Relaxed point defects in TiAl2Nb (Amm2)

Each is one defect in a periodic cell, named by the atoms that it adds and removes. Nearby atoms may have rearranged, and its site needn't be the most stable one. Unless it was free, the lattice is the bulk crystal's, which may come from another functional.

One Ti vacancy (Al24Nb12Ti11), relaxed in r2SCAN:
47
Lattice="8.3651 1.5123 5.232 8.3651 -1.5123 -5.232 4.1826 9.0736 0" pbc="T T T"
Al 10.448 3.042 -4.436
Ti 8.369 1.405 -3.495
Ti 12.546 4.637 -3.454
Ti 8.314 4.561 -3.443
Al 12.556 7.566 -3.064
Nb 6.187 6.075 -1.756
Nb 6.262 -0.04 -1.738
Nb 10.454 -0.035 -1.725
Nb 10.39 3.042 -1.733
Nb 14.724 2.974 -1.705
Nb 6.299 3.059 -1.744
Nb 10.551 6.012 -1.729
Nb 14.587 6.018 -1.746
Al 8.351 1.461 -0.773
Al 4.202 1.532 -0.739
Al 12.531 1.537 -0.748
Al 4.172 4.511 -0.701
Al 12.571 4.455 -0.744
Al 8.354 4.606 -0.728
Al 16.75 4.592 -0.734
Al 8.415 7.475 -0.747
Al 16.691 7.491 -0.739
Al 6.304 1.521 0.735
Al 10.423 1.501 0.728
Al 10.609 7.533 0.662
Al 14.497 7.525 0.666
Al 2.103 1.396 0.782
Al 14.645 1.385 0.771
Al 10.485 4.53 0.762
Al 14.647 4.513 0.761
Al 6.269 4.581 0.803
Al 6.306 7.614 0.768
Al 18.798 7.615 0.778
Ti 8.373 3.042 1.731
Ti 8.472 9.037 1.723
Ti 16.633 9.029 1.726
Ti 4.179 3.007 1.762
Ti 12.559 2.984 1.753
Ti 12.559 5.965 1.79
Ti 8.437 6.068 1.772
Ti 12.548 9.113 1.787
Nb 6.206 1.493 3.458
Nb 10.542 1.475 3.452
Nb 10.424 4.509 3.514
Nb 10.529 7.59 3.469
Al 8.388 2.893 4.48
Al 12.546 9.17 4.52

One Nb vacancy (Al24Nb11Ti12), relaxed in r2SCAN:
47
Lattice="8.3651 1.5123 5.232 8.3651 -1.5123 -5.232 4.1826 9.0736 0" pbc="T T T"
Al 10.453 3 -4.486
Ti 8.349 1.49 -3.497
Ti 8.412 4.521 -3.492
Ti 12.613 7.554 -3.467
Ti 12.472 4.563 -3.442
Nb 6.343 -0.062 -1.775
Nb 10.44 0.066 -1.817
Nb 14.63 2.987 -1.764
Nb 10.443 3.086 -1.754
Nb 14.65 6.031 -1.8
Nb 6.256 3.161 -1.73
Nb 10.586 6.096 -1.704
Al 4.2 1.484 -0.804
Al 8.353 1.537 -0.76
Al 12.512 1.513 -0.757
Al 4.186 4.72 -0.781
Al 8.35 4.704 -0.78
Al 8.39 7.471 -0.758
Al 12.596 4.538 -0.717
Al 16.695 4.517 -0.721
Al 12.742 7.592 -0.584
Al 16.533 7.604 -0.591
Al 2.104 1.535 0.696
Al 6.254 1.486 0.73
Al 14.657 1.481 0.721
Al 10.436 1.557 0.747
Al 10.458 4.502 0.74
Al 6.26 4.659 0.741
Al 6.276 7.485 0.715
Al 14.649 4.578 0.781
Al 10.499 7.619 0.771
Al 18.776 7.631 0.769
Ti 12.595 3.017 1.723
Ti 4.22 3.053 1.691
Ti 8.286 3.072 1.684
Ti 12.502 6.018 1.742
Ti 8.436 6.055 1.788
Ti 8.314 9.063 1.761
Ti 16.701 9.147 1.756
Ti 12.549 9.154 1.768
Al 14.636 7.57 3.002
Nb 10.478 1.393 3.463
Nb 6.193 1.488 3.473
Nb 10.495 4.593 3.467
Nb 10.319 7.616 3.532
Al 8.391 2.984 4.412
Al 12.524 9.004 4.473

One Al vacancy (Al23Nb12Ti12), relaxed in r2SCAN:
47
Lattice="8.3651 1.5123 5.232 8.3651 -1.5123 -5.232 4.1826 9.0736 0" pbc="T T T"
Al 10.49 2.968 -4.496
Ti 8.331 1.506 -3.496
Ti 8.484 4.497 -3.512
Ti 12.484 4.548 -3.444
Ti 12.595 7.573 -3.424
Nb 6.308 -0.092 -1.764
Nb 10.431 0.01 -1.769
Nb 6.242 3.114 -1.757
Nb 10.404 3.039 -1.743
Nb 14.63 3.023 -1.74
Nb 10.542 6.09 -1.68
Nb 14.639 6.064 -1.731
Al 4.171 1.475 -0.806
Al 8.322 1.522 -0.756
Al 12.52 1.524 -0.758
Al 4.246 4.748 -0.825
Al 8.27 4.716 -0.827
Al 8.297 7.439 -0.768
Al 12.549 4.51 -0.722
Al 16.706 4.502 -0.707
Al 12.678 7.581 -0.562
Al 16.571 7.606 -0.565
Al 2.089 1.532 0.72
Al 6.212 1.503 0.718
Al 14.667 1.51 0.718
Al 10.391 4.455 0.72
Al 10.425 1.427 0.767
Al 6.251 4.633 0.758
Al 14.626 4.672 0.802
Al 6.257 7.499 0.775
Al 10.403 7.614 0.771
Al 18.841 7.633 0.769
Ti 4.211 3.037 1.709
Ti 8.277 3.034 1.677
Ti 12.57 3.017 1.696
Ti 12.384 5.983 1.73
Nb 14.615 7.563 1.668
Ti 8.4 6.04 1.792
Ti 8.296 9.078 1.8
Ti 12.439 9.151 1.781
Ti 16.794 9.159 1.784
Nb 10.454 1.419 3.441
Nb 6.204 1.479 3.476
Nb 10.487 4.603 3.464
Nb 10.329 7.603 3.556
Al 8.383 2.994 4.418
Al 12.577 8.981 4.46
